Relaxed structures from a DFT study of these cases:
- N on Si's site with added H near the interface of HfO2/SiO2 on Si0.75Ge0.25(001) strained to Si
- N on Si's site near the interface of HfO2/SiO2 on Si0.75Ge0.25(001) strained to Si

They can include metastable forms and reference structures, such as a clean host or a free molecule. Learned potentials proposed many of the starting structures, and made any amorphous part.

A periodic cell (Ge22H5Hf33NO130Si99, charge +2), relaxed in r2SCAN:
290
Lattice="10.8885 0 0 0 10.8885 0 1.0626 -0.3853 38.1647" pbc="T T T"
O 2.816 2.817 0.128
Si 4.031 3.904 0.206
O 8.29 8.187 0.172
Si 9.464 9.312 0.18
Si 1.571 1.791 0.315
Si 1.985 7.092 0.274
Si 4.056 9.437 0.269
Si 7.192 7.017 0.383
Si 7.485 1.845 0.473
Si 9.13 3.617 0.472
Si 0.232 8.181 1.5
Ge 2.813 0.102 1.55
Si 8.503 0.097 1.638
Si 5.659 2.824 1.614
Si 3.055 5.55 1.644
Ge 5.574 8.224 1.634
Ge 8.29 5.426 1.739
Ge 10.931 2.796 1.772
Si 4.268 1.429 2.936
Si 9.785 6.84 2.95
Ge 1.537 4.254 2.986
Si 1.498 9.572 2.968
Ge 7.002 9.662 2.961
Si 6.895 4.145 3.138
Si 4.316 6.855 3.11
Si 9.744 1.339 3.181
Si 5.596 0.097 4.381
Ge 2.897 2.78 4.382
Si 8.319 2.761 4.433
Si 0.169 5.542 4.438
Ge 8.385 8.207 4.364
Si 2.897 8.257 4.372
Si 0.24 0.001 4.482
Si 5.634 5.533 4.528
Si 1.539 6.902 5.729
Si 1.543 1.414 5.838
Si 6.96 1.414 5.762
Si 4.252 4.143 5.778
Si 9.695 4.142 5.781
Si 7.016 6.898 5.85
Si 4.26 9.618 5.768
Si 9.718 9.575 5.784
Ge 2.889 5.526 7.139
Si 2.952 0.096 7.194
Ge 8.339 0.06 7.166
Ge 5.59 2.756 7.17
Si 11.019 2.771 7.197
Si 8.376 5.506 7.188
Ge 11.055 8.19 7.172
Si 5.644 8.301 7.19
Si 1.509 4.156 8.495
Si 4.272 6.907 8.489
Ge 1.533 9.622 8.541
Si 4.28 1.421 8.628
Si 9.641 1.428 8.622
Ge 6.968 4.152 8.57
Si 9.692 6.851 8.583
Si 6.976 9.665 8.628
Si 11.02 0.052 9.94
Si 2.907 2.861 9.884
Si 5.576 5.539 9.905
Si 11.09 5.49 9.906
Ge 2.935 8.215 9.948
Si 8.353 8.259 9.928
Si 5.668 0.15 10.084
Ge 8.19 2.707 10.118
Si 1.579 1.424 11.14
Si 9.752 4.083 11.216
Si 4.184 4.275 11.229
Si 6.93 6.909 11.229
Si 1.551 6.823 11.291
Si 4.358 9.562 11.29
Si 9.687 9.576 11.361
Si 6.862 1.408 11.818
Ge 3.052 0.184 12.517
Ge 8.53 5.668 12.451
Ge 11.068 2.656 12.558
Si 2.932 5.551 12.71
Si 11.135 8.223 12.656
Ge 5.658 8.191 12.776
Si 8.357 -0.089 12.915
N 5.973 2.212 13.228
H 7.348 4.565 13.186
Si 1.735 9.603 13.843
Ge 1.571 4.054 13.899
Si 4.56 1.379 14.007
Si 9.849 1.278 14.087
Si 9.815 6.865 14.081
Si 6.682 3.522 14.225
Si 4.214 6.885 14.187
Ge 7.016 9.419 14.431
Si 2.826 2.542 15.171
Si 10.885 5.151 15.233
Si 0.684 0.187 15.274
Si 8.695 2.835 15.342
Si 5.722 5.538 15.391
Si 3.276 8.757 15.389
Si 5.063 10.415 15.439
O 7.159 6.319 15.542
O 1.863 1.284 15.57
Si 8.18 7.612 15.597
O 9.677 4.108 15.688
H 0.716 5.75 16.37
O 3.13 3.299 16.561
O 8.238 2.069 16.699
O 11.263 10.332 16.692
H 5.301 -0.039 16.844
O 2.441 8.626 16.814
O 5.112 5.402 16.883
O 8.729 7.822 17.117
Si 1.247 9.354 17.684
O 6.545 3.551 17.913
Si 2.634 3.306 18.117
Si 7.891 2.672 18.178
O 1.113 3.917 18.211
O 10.08 5.833 18.177
O 11.104 8.249 18.244
Si 5.357 4.596 18.276
Si 9.73 7.401 18.358
O 9.278 3.401 18.631
O 2.685 1.799 18.664
O 3.887 4.111 18.792
Si 10.554 4.418 18.84
O 1.926 10.19 18.878
O 7.388 1.524 19.163
O 5.995 5.508 19.436
Si 2.074 0.711 19.693
O 8.985 7.679 19.781
O 0.588 1.27 20.051
O 6.673 10.049 20.137
Si 7.534 0.523 20.424
O 10.779 4.66 20.398
O 9.142 0.261 20.531
O 2.957 0.549 21.021
Si 6.414 5.156 20.973
Si 10.392 1.015 21.205
O 7.858 4.49 21.214
Si 9.204 7.961 21.379
Hf 6.006 8.785 21.49
O 5.303 4.131 21.591
O 6.41 6.639 21.647
O 10.392 8.919 21.685
O 7.111 1.167 21.829
O 3.269 5.727 21.81
Hf 9.73 4.434 22.01
O 4.153 8.201 21.999
O 10.03 2.391 22.054
O 9.331 6.552 22.227
O 7.878 8.555 22.21
O 2.874 3.11 22.314
Si 3.905 4.338 22.349
O 1.559 7.664 22.291
O 11.022 0.243 22.483
Si 3.025 7.158 22.512
O 5.385 10.264 22.74
Hf 3.166 1.01 22.95
O 11.306 4.795 23.301
Hf 0.698 9.2 23.261
O 2.584 9.928 23.43
Hf 7.593 6.625 23.494
Hf 6.587 0.822 23.716
O 4.916 1.94 23.745
O 1.593 1.786 23.871
O 3.848 4.577 24.004
O 6.481 4.996 23.969
Hf 10.439 1.508 24.116
O 8.871 4.84 24.098
O 8.415 1.962 24.17
O 3.358 7.189 24.188
O 5.886 7.605 24.171
Hf 1.854 3.801 24.328
Hf 4.434 9.177 24.289
O 11.471 7.8 24.801
Hf 10.438 6.008 24.895
O 8.741 7.433 24.942
O 10.642 10.572 24.886
Hf 5.044 5.908 25.133
O 6.216 10.124 25.058
O 3.712 0.317 25.2
Hf 7.507 3.587 25.168
O 11.006 3.049 25.406
O 1.387 5.454 25.624
O 6.586 1.65 25.712
Hf 4.546 2.184 25.879
O 2.718 2.986 26.052
O 5.591 3.995 26.077
Hf 2.157 7.295 26.163
O 3.714 8.752 26.183
O 6.701 6.257 26.47
O 3.765 6.007 26.659
O 8.601 9.751 26.676
O 9.793 5.973 26.765
Hf 6.817 -0.268 26.924
Hf 8.299 7.57 26.939
Hf 10.519 10.402 26.941
O 1.451 0.758 27.005
O 1.277 9.099 27.017
O 7.996 3.74 27.061
Hf 3.015 10.457 27.053
O 9.921 1.435 27.184
Hf 0.935 2.697 27.309
O 4.685 0.87 27.505
O 6.499 8.789 27.716
Hf 6.507 4.901 28.041
O 1.937 6.879 28.221
O 9.973 7.926 28.173
O 7.262 1.112 28.354
O 10.387 3.894 28.36
Hf 8.872 2.476 28.529
O 2.24 3.768 28.475
O 4.902 3.647 28.598
Hf 3.375 5.451 28.642
O 8.021 6.156 28.7
Hf 9.953 5.837 28.902
O 5.22 6.367 29.003
O 2.765 9.698 29.012
O 10.616 10.315 29.028
Hf 0.833 8.496 29.125
Hf 5.591 1.863 29.353
O 0.917 1.848 29.507
Hf 5.764 8.307 29.544
O 7.292 3.452 29.556
O 5.397 10.458 29.807
O 3.725 1.49 30.059
O 11.06 6.928 30.275
O 9.267 1.864 30.432
Hf 2.348 2.95 30.354
O 2.896 5.101 30.534
O 7.381 8.197 30.527
Hf 10.89 0.474 30.736
Hf 3.594 10.342 30.664
O 9.528 4.651 30.893
O 4.395 8.451 31.047
O 0.925 9.35 31.038
O 5.848 2.486 31.395
Hf 7.92 3.228 31.539
O 1.941 0.849 31.762
O 1.048 3.678 31.81
Si 10.57 4.495 32.107
Si 7.703 8.399 32.095
O 3.495 3.371 32.227
O 7.067 4.914 32.231
Hf 11.154 7.856 32.277
O 9.876 0.08 32.439
O 2.383 7.204 32.419
O 9.163 7.838 32.376
O 7.45 9.945 32.479
Hf 2.505 5.176 32.6
Si 4.825 2.592 32.663
O 7.804 1.705 32.804
O 11.224 5.804 32.779
O 6.489 7.581 32.908
O 3.212 9.832 32.86
Si 8.402 0.239 33.076
Si 2.745 0.468 33.143
O 4.255 1.119 33.071
O 4.712 5.932 33.097
Hf 4.049 7.945 33.1
O 9.75 3.582 33.217
Si 6.362 5.929 33.232
O 5.43 3.322 34
O 11.202 8.711 34.084
O 1.919 0.779 34.468
O 2.418 5.184 34.579
O 8.256 0.061 34.71
O 7.173 5.835 34.656
Si 9.965 3.436 34.865
O 3.411 7.603 34.979
O 11.49 2.889 35.227
O 8.781 2.511 35.438
O 9.627 4.912 35.429
O 9.253 7.471 35.415
O 3.475 2.546 35.51
Si 5.1 2.801 35.514
Si 10.756 8.134 35.504
Si 1.94 1.969 35.569
Si 8.479 6.061 35.594
Si 2.429 6.444 35.58
Si 7.792 1.244 35.698
O 6.18 1.575 35.682
O 11.818 6.984 35.914
O 5.427 3.801 36.78
O 10.798 9.223 36.762
O 1.834 1.289 37.051
O 2.845 5.874 37.067
O 7.864 5.997 37.112
O 8.098 0.783 37.222
H 5.771 9.629 37.233
H 10.717 3.693 37.341
O 3.999 7.954 37.989

A periodic cell (Ge22H5Hf33NO130Si99), relaxed in r2SCAN:
290
Lattice="10.8885 0 0 0 10.8885 0 1.0626 -0.3853 38.1647" pbc="T T T"
O 2.794 2.731 0.09
O 8.26 8.108 0.139
Si 4.002 3.824 0.237
Si 9.43 9.238 0.212
Si 1.542 1.717 0.327
Si 1.945 7.019 0.298
Si 4.011 9.358 0.29
Si 7.157 6.95 0.405
Si 7.447 1.769 0.493
Si 9.082 3.54 0.496
Ge 2.763 0.021 1.549
Si 0.186 8.093 1.511
Si 8.455 0.016 1.64
Si 5.617 2.726 1.627
Si 3.015 5.466 1.644
Ge 5.53 8.142 1.631
Ge 8.241 5.355 1.746
Ge 10.897 2.716 1.764
Si 4.222 1.329 2.956
Ge 1.496 4.172 2.998
Si 9.746 6.752 2.978
Si 1.458 9.482 2.978
Ge 6.957 9.577 2.971
Si 6.854 4.053 3.145
Si 4.278 6.766 3.112
Si 9.703 1.259 3.176
Si 5.541 -0.015 4.384
Ge 2.852 2.691 4.371
Si 8.282 2.673 4.436
Si 0.141 5.461 4.443
Ge 8.331 8.124 4.357
Si 2.848 8.151 4.371
Si 5.584 5.431 4.523
Si 0.184 10.801 4.47
Si 6.901 1.323 5.749
Si 1.493 1.324 5.817
Si 4.185 4.061 5.786
Si 9.671 4.056 5.791
Si 1.504 6.81 5.762
Si 6.974 6.791 5.835
Si 4.218 9.478 5.784
Si 9.669 9.484 5.783
Si 2.879 -0.019 7.146
Ge 8.266 -0.042 7.141
Ge 5.546 2.679 7.14
Si 10.995 2.68 7.198
Ge 2.832 5.426 7.17
Si 8.358 5.447 7.175
Si 5.579 8.117 7.206
Ge 10.999 8.105 7.169
Si 4.209 1.309 8.542
Ge 6.941 4.093 8.52
Ge 1.491 9.523 8.544
Si 9.59 1.333 8.57
Si 1.46 4.066 8.56
Si 4.243 6.713 8.598
Si 9.668 6.771 8.619
Si 6.942 9.478 8.574
Si 10.919 -0.051 9.891
Si 5.58 -0.033 9.902
Si 2.862 2.705 9.867
Ge 2.877 8.104 9.948
Ge 8.203 2.691 10.02
Si 5.59 5.346 10.009
Si 11.018 5.399 9.975
Si 8.286 8.134 9.971
Si 1.429 1.353 11.083
Si 9.596 4.103 11.33
Si 1.536 6.719 11.344
Si 6.939 6.756 11.33
Si 4.293 9.491 11.259
Si 6.691 1.384 11.414
Si 4.316 3.831 11.368
Si 9.586 9.548 11.37
N 5.308 2.403 12.321
Ge 2.851 0.061 12.409
Ge 11.015 2.666 12.532
Si 3.052 5.44 12.712
Si 11.032 8.14 12.68
Ge 5.665 8.19 12.739
Si 8.232 0.096 12.813
Ge 8.249 5.426 12.809
H 5.906 3.007 13.003
Si 4.293 1.44 13.704
Si 1.595 9.562 13.831
Ge 1.504 4.115 13.863
Si 9.744 1.387 14.097
Si 9.681 6.848 14.112
Si 4.272 6.898 14.197
Ge 7.031 9.57 14.324
Si 6.953 4.099 14.368
Si 2.714 2.575 15.095
Si 0.59 0.203 15.246
Si 5.031 10.568 15.18
Si 10.932 5.265 15.269
Si 3.273 8.825 15.275
Si 8.749 3.053 15.411
O 1.782 1.3 15.528
Si 5.898 5.827 15.529
Si 8.245 7.915 15.662
O 9.941 4.102 15.911
O 6.977 6.963 16.011
H 0.89 5.909 16.298
H 5.181 0.264 16.546
O 3.118 3.275 16.508
O 8.278 2.19 16.728
O 11.274 10.358 16.709
O 2.543 8.747 16.776
O 5.107 5.484 16.918
O 8.963 8.146 17.125
Si 1.341 9.424 17.656
O 6.529 3.6 18.01
Si 2.632 3.366 18.056
O 10.102 5.949 18.146
Si 7.902 2.756 18.193
O 1.115 3.986 18.192
Si 5.341 4.667 18.277
Si 9.855 7.541 18.347
O 11.288 8.29 18.329
O 2.696 1.886 18.677
O 9.259 3.52 18.699
O 3.86 4.181 18.762
Si 10.56 4.52 18.793
O 2.015 10.266 18.861
O 7.453 1.572 19.176
O 5.956 5.571 19.472
Si 2.108 0.776 19.674
O 9.078 7.768 19.782
O 0.607 1.298 20.043
O 6.697 10.101 20.145
Si 7.563 0.574 20.427
O 10.797 4.766 20.367
O 9.163 0.284 20.583
O 2.978 0.619 21.022
Si 6.409 5.193 20.979
Si 10.427 1.054 21.205
O 7.861 4.551 21.248
Si 9.233 8.009 21.381
Hf 6.025 8.819 21.466
O 5.312 4.158 21.614
O 6.403 6.672 21.673
O 7.121 1.217 21.832
O 3.283 5.77 21.821
O 10.39 8.98 21.758
Hf 9.764 4.488 21.964
O 4.175 8.245 22.043
O 10.061 2.437 22.052
O 9.357 6.596 22.232
O 7.884 8.58 22.199
O 2.869 3.158 22.331
O 1.575 7.711 22.307
Si 3.911 4.377 22.357
O 11.081 0.302 22.487
Si 3.039 7.198 22.527
O 5.424 10.285 22.738
Hf 3.17 1.051 22.943
O 11.317 4.827 23.303
Hf 0.722 9.249 23.286
O 2.614 9.972 23.439
Hf 7.606 6.641 23.483
Hf 6.601 0.856 23.709
O 4.922 1.964 23.748
O 1.614 1.825 23.898
O 3.859 4.613 24.014
O 6.492 5.019 23.981
Hf 10.456 1.553 24.107
O 8.883 4.874 24.101
O 8.432 1.991 24.173
O 3.367 7.219 24.203
O 5.905 7.623 24.201
Hf 1.868 3.838 24.336
Hf 4.461 9.201 24.283
O 11.483 7.837 24.816
Hf 10.447 6.041 24.89
O 8.746 7.458 24.945
O 10.653 10.613 24.885
Hf 5.061 5.934 25.144
O 6.237 10.151 25.058
O 3.734 0.344 25.224
Hf 7.528 3.617 25.169
O 11.014 3.081 25.414
O 1.395 5.488 25.628
O 6.6 1.677 25.712
Hf 4.56 2.204 25.887
O 2.734 3.017 26.061
O 5.608 4.019 26.087
Hf 2.173 7.322 26.168
O 3.731 8.778 26.188
O 6.712 6.276 26.486
O 3.775 6.027 26.666
O 8.619 9.768 26.681
O 9.8 5.994 26.764
Hf 6.835 -0.247 26.922
Hf 8.311 7.585 26.941
Hf 10.537 10.425 26.94
O 1.468 0.777 27.005
O 1.292 9.121 27.027
O 8.01 3.758 27.067
Hf 3.034 10.477 27.064
O 9.935 1.455 27.191
Hf 0.945 2.715 27.31
O 4.706 0.889 27.516
O 6.507 8.815 27.72
Hf 6.517 4.911 28.046
O 1.955 6.902 28.229
O 9.981 7.937 28.183
O 7.277 1.128 28.357
O 10.399 3.911 28.361
Hf 8.885 2.493 28.538
O 2.245 3.784 28.476
O 4.91 3.66 28.6
Hf 3.384 5.464 28.646
O 8.03 6.165 28.705
Hf 9.961 5.85 28.908
O 5.228 6.38 29.006
O 2.776 9.717 29.028
O 10.626 10.329 29.025
Hf 0.838 8.506 29.136
Hf 5.602 1.875 29.36
O 0.921 1.86 29.503
Hf 5.763 8.319 29.544
O 7.298 3.46 29.561
O 5.414 10.478 29.82
O 3.73 1.502 30.051
O 11.072 6.928 30.274
O 9.277 1.874 30.434
Hf 2.353 2.959 30.354
O 2.906 5.103 30.534
O 7.375 8.181 30.525
Hf 10.896 0.481 30.739
Hf 3.613 10.357 30.679
O 9.527 4.658 30.893
O 4.402 8.461 31.05
O 0.906 9.352 31.046
O 5.843 2.498 31.398
Hf 7.922 3.232 31.551
O 1.941 0.846 31.752
O 1.045 3.68 31.804
Si 10.565 4.492 32.111
Si 7.698 8.386 32.094
O 3.489 3.367 32.226
O 7.059 4.915 32.226
Hf 11.149 7.858 32.298
O 9.871 0.077 32.429
O 2.377 7.203 32.416
O 9.158 7.824 32.362
O 7.45 9.936 32.458
Hf 2.501 5.173 32.607
Si 4.819 2.59 32.67
O 7.795 1.689 32.781
O 11.22 5.802 32.78
O 6.486 7.575 32.913
O 3.2 9.824 32.859
O 4.249 1.105 33.039
Si 8.396 0.228 33.069
Si 2.735 0.463 33.142
O 4.705 5.929 33.086
Hf 4.037 7.938 33.118
O 9.74 3.57 33.206
Si 6.354 5.922 33.238
O 5.415 3.309 34.01
O 11.17 8.703 34.097
O 1.898 0.763 34.453
O 2.42 5.163 34.569
O 8.243 0.039 34.693
O 7.154 5.814 34.656
Si 9.95 3.41 34.869
O 3.396 7.574 34.976
O 11.477 2.864 35.211
O 8.759 2.48 35.408
O 9.608 4.887 35.414
O 9.229 7.44 35.401
O 3.457 2.515 35.485
Si 5.083 2.77 35.53
Si 10.729 8.107 35.522
O 6.162 1.536 35.649
Si 1.923 1.938 35.58
Si 8.457 6.031 35.612
Si 2.414 6.411 35.594
Si 7.775 1.212 35.7
O 11.795 6.944 35.874
O 5.412 3.746 36.799
O 10.779 9.169 36.784
O 1.814 1.238 37.038
O 2.807 5.822 37.064
O 7.836 5.942 37.111
O 8.081 0.743 37.207
H 5.725 9.549 37.249
H 10.639 3.592 37.341
O 3.955 7.879 37.983

A periodic cell (Ge22H5Hf33NO130Si99, charge -1, net moment 1 μB), relaxed in r2SCAN:
290
Lattice="10.8885 0 0 0 10.8885 0 1.0626 -0.3853 38.1647" pbc="T T T"
O 2.847 2.759 0.046
O 8.32 8.12 0.101
Si 4.05 3.859 0.218
Si 9.478 9.264 0.201
Si 1.602 1.743 0.326
Si 2.005 7.055 0.295
Si 4.079 9.379 0.273
Si 7.21 6.973 0.404
Si 7.509 1.795 0.482
Si 9.151 3.562 0.479
Ge 2.838 0.049 1.533
Si 0.25 8.134 1.492
Si 8.518 0.043 1.629
Si 5.682 2.768 1.587
Si 3.074 5.499 1.633
Ge 5.596 8.176 1.628
Ge 8.311 5.38 1.728
Ge 0.076 2.749 1.76
Si 4.31 1.374 2.924
Ge 1.568 4.204 2.995
Si 9.818 6.782 2.953
Si 1.529 9.514 2.961
Ge 7.03 9.606 2.967
Si 6.918 4.073 3.119
Si 4.343 6.795 3.103
Si 9.774 1.282 3.166
Ge 2.951 2.731 4.348
Ge 8.416 8.15 4.34
Si 5.628 0.043 4.363
Si 8.348 2.699 4.415
Si 0.211 5.503 4.428
Si 2.918 8.191 4.36
Si 5.655 5.452 4.5
Si 0.268 10.833 4.46
Si 4.295 9.549 5.742
Si 1.605 1.359 5.781
Si 6.996 1.352 5.761
Si 4.264 4.1 5.791
Si 9.737 4.085 5.757
Si 1.575 6.847 5.754
Si 7.05 6.808 5.796
Si 9.757 9.506 5.771
Si 2.977 0.035 7.148
Ge 8.385 -0.019 7.149
Si 0.222 2.724 7.121
Ge 5.625 2.707 7.143
Si 5.667 8.182 7.114
Ge 2.906 5.481 7.173
Si 8.42 5.463 7.153
Ge 11.082 8.139 7.179
Si 9.791 1.36 8.515
Si 1.525 4.088 8.537
Ge 7.017 4.119 8.526
Si 4.329 6.848 8.522
Si 7.019 9.48 8.533
Ge 1.588 9.566 8.544
Si 4.297 1.353 8.573
Si 9.729 6.78 8.599
Si 5.725 -0.008 9.874
Si 11.089 0.007 9.942
Ge 8.374 2.663 9.906
Si 2.96 2.806 9.873
Si 5.616 5.469 9.899
Si 11.081 5.424 9.966
Si 8.364 8.147 9.959
Ge 2.982 8.19 9.974
Si 1.634 1.4 11.172
Si 6.962 1.352 11.29
Si 4.365 4.076 11.275
Si 9.67 4.069 11.292
Si 1.577 6.79 11.32
Si 6.976 6.766 11.293
Si 9.703 9.54 11.348
Si 4.413 9.591 11.297
Ge 11.069 2.642 12.545
Ge 3.17 0.256 12.596
Si 3.027 5.485 12.649
Si 8.304 0.005 12.744
Ge 8.178 5.288 12.744
Ge 5.692 8.165 12.736
Si 11.111 8.174 12.685
H 5.989 2.397 12.891
Si 1.72 9.656 13.843
N 5.733 2.626 13.88
Ge 1.585 4.07 13.862
Si 9.69 6.767 14.042
Si 9.751 1.309 14.054
Si 4.228 6.891 14.166
Ge 7.04 9.516 14.318
Si 4.487 1.484 14.355
Si 6.817 3.907 14.418
Si 10.922 5.188 15.22
Si 0.569 0.195 15.271
Si 2.649 2.546 15.276
Si 8.73 2.932 15.395
Si 3.267 8.766 15.351
Si 5.79 5.749 15.497
Si 5.092 10.374 15.487
Si 8.237 7.804 15.594
O 1.587 1.391 15.75
O 9.855 4.064 15.844
O 7.054 6.716 15.887
H 0.786 5.825 16.325
O 2.986 3.404 16.622
O 11.197 10.255 16.681
O 8.275 2.129 16.764
O 2.459 8.628 16.822
O 5.055 5.502 16.948
H 5.41 10.602 16.93
O 8.876 8.07 17.106
Si 1.266 9.365 17.655
O 6.475 3.579 17.98
Si 7.853 2.738 18.193
Si 2.574 3.407 18.171
O 10.021 5.928 18.176
O 1.052 3.991 18.33
Si 5.303 4.662 18.289
Si 9.764 7.518 18.345
O 11.19 8.28 18.383
O 9.192 3.51 18.74
O 2.672 1.909 18.756
Si 10.481 4.523 18.847
O 1.953 10.264 18.828
O 3.837 4.201 18.853
O 7.382 1.579 19.201
O 5.967 5.547 19.478
Si 2.053 0.75 19.672
O 8.982 7.751 19.792
O 11.442 1.271 20.054
O 6.642 10.095 20.159
Si 7.507 0.569 20.434
O 10.703 4.799 20.421
O 9.105 0.273 20.594
O 2.907 0.566 21.036
Si 6.367 5.178 20.996
Si 10.375 1.034 21.213
O 7.805 4.528 21.307
Si 9.175 7.99 21.383
Hf 5.978 8.804 21.469
O 5.262 4.146 21.621
O 6.351 6.658 21.689
O 7.072 1.206 21.847
O 3.232 5.755 21.832
O 10.339 8.955 21.76
Hf 9.7 4.464 22.007
O 10.021 2.417 22.067
O 4.13 8.23 22.062
O 7.83 8.569 22.215
O 2.824 3.138 22.336
O 9.301 6.587 22.254
O 1.529 7.695 22.317
Si 3.862 4.36 22.361
O 11.022 0.278 22.499
Si 2.992 7.182 22.538
O 5.372 10.273 22.746
Hf 3.128 1.026 22.94
O 11.275 4.814 23.326
Hf 0.67 9.231 23.288
Hf 7.562 6.633 23.496
O 2.563 9.953 23.457
Hf 6.558 0.839 23.716
O 4.88 1.949 23.754
O 1.574 1.802 23.902
O 3.815 4.595 24.019
O 6.451 5.003 23.988
Hf 10.417 1.532 24.117
O 8.841 4.866 24.13
O 8.393 1.98 24.183
O 3.323 7.2 24.214
O 5.859 7.608 24.218
Hf 1.825 3.817 24.343
Hf 4.418 9.184 24.29
O 11.444 7.824 24.827
Hf 10.411 6.032 24.902
O 10.612 10.594 24.896
O 8.708 7.451 24.957
Hf 5.021 5.915 25.149
O 6.203 10.132 25.063
O 3.702 0.323 25.229
Hf 7.486 3.603 25.177
O 10.982 3.06 25.425
O 1.358 5.472 25.642
O 6.562 1.661 25.719
Hf 4.522 2.188 25.885
O 2.698 3 26.068
O 5.568 4.001 26.096
Hf 2.138 7.308 26.174
O 3.698 8.761 26.197
O 6.681 6.26 26.49
O 3.741 6.013 26.673
O 8.582 9.762 26.692
O 9.768 5.987 26.776
Hf 6.795 -0.257 26.927
Hf 8.277 7.577 26.949
O 1.437 0.762 27.009
O 1.261 9.108 27.033
Hf 10.503 10.409 26.951
O 7.979 3.747 27.07
Hf 3.002 10.462 27.069
O 9.907 1.441 27.199
Hf 0.92 2.702 27.321
O 4.675 0.876 27.518
O 6.474 8.8 27.719
Hf 6.491 4.902 28.055
O 1.93 6.896 28.236
O 9.952 7.935 28.186
O 7.251 1.121 28.358
O 10.373 3.903 28.362
Hf 8.86 2.485 28.54
O 2.222 3.78 28.48
O 4.886 3.654 28.616
Hf 3.359 5.46 28.655
O 8.002 6.16 28.713
Hf 9.934 5.842 28.915
O 5.205 6.373 29.01
O 2.751 9.71 29.032
O 10.602 10.323 29.035
Hf 0.814 8.499 29.141
Hf 5.582 1.869 29.365
O 0.909 1.854 29.503
O 7.282 3.458 29.564
Hf 5.747 8.311 29.55
O 5.397 10.469 29.819
O 3.712 1.493 30.052
O 11.053 6.92 30.272
O 9.265 1.871 30.432
Hf 2.341 2.955 30.359
O 2.891 5.095 30.541
O 7.365 8.184 30.523
Hf 10.884 0.476 30.744
Hf 3.594 10.349 30.681
O 9.519 4.656 30.889
O 4.383 8.454 31.044
O 0.895 9.346 31.047
O 5.831 2.493 31.392
Hf 7.911 3.23 31.556
O 1.929 0.839 31.754
O 1.034 3.671 31.805
Si 10.556 4.487 32.109
Si 7.692 8.385 32.093
O 3.48 3.36 32.229
O 7.053 4.918 32.219
Hf 11.146 7.852 32.305
O 9.86 0.079 32.429
O 2.373 7.194 32.414
O 9.153 7.823 32.356
O 7.443 9.934 32.456
Hf 2.493 5.165 32.62
Si 4.813 2.583 32.669
O 7.781 1.685 32.774
O 11.215 5.794 32.778
O 6.479 7.575 32.908
O 3.191 9.818 32.853
O 4.246 1.093 33.024
Si 8.386 0.228 33.073
Si 2.73 0.457 33.144
O 4.705 5.926 33.091
Hf 4.033 7.932 33.12
O 9.729 3.567 33.2
Si 6.355 5.921 33.242
O 5.428 3.301 33.995
O 11.177 8.71 34.085
O 1.905 0.761 34.459
O 2.424 5.172 34.575
O 7.168 5.82 34.65
O 8.238 0.042 34.692
Si 9.958 3.414 34.869
O 3.393 7.585 34.968
O 11.489 2.865 35.188
O 8.763 2.484 35.393
O 9.62 4.896 35.399
O 9.24 7.451 35.378
O 3.469 2.528 35.455
Si 5.097 2.781 35.528
Si 10.738 8.122 35.519
Si 1.938 1.946 35.581
Si 8.472 6.043 35.612
Si 2.419 6.422 35.602
Si 7.785 1.216 35.709
O 6.173 1.543 35.654
O 11.797 6.949 35.86
O 5.436 3.783 36.765
O 10.808 9.196 36.759
O 1.849 1.257 37.038
O 2.83 5.85 37.064
O 7.862 5.965 37.108
O 8.121 0.749 37.203
H 5.793 9.561 37.225
H 10.704 3.607 37.319
O 4.03 7.893 37.95
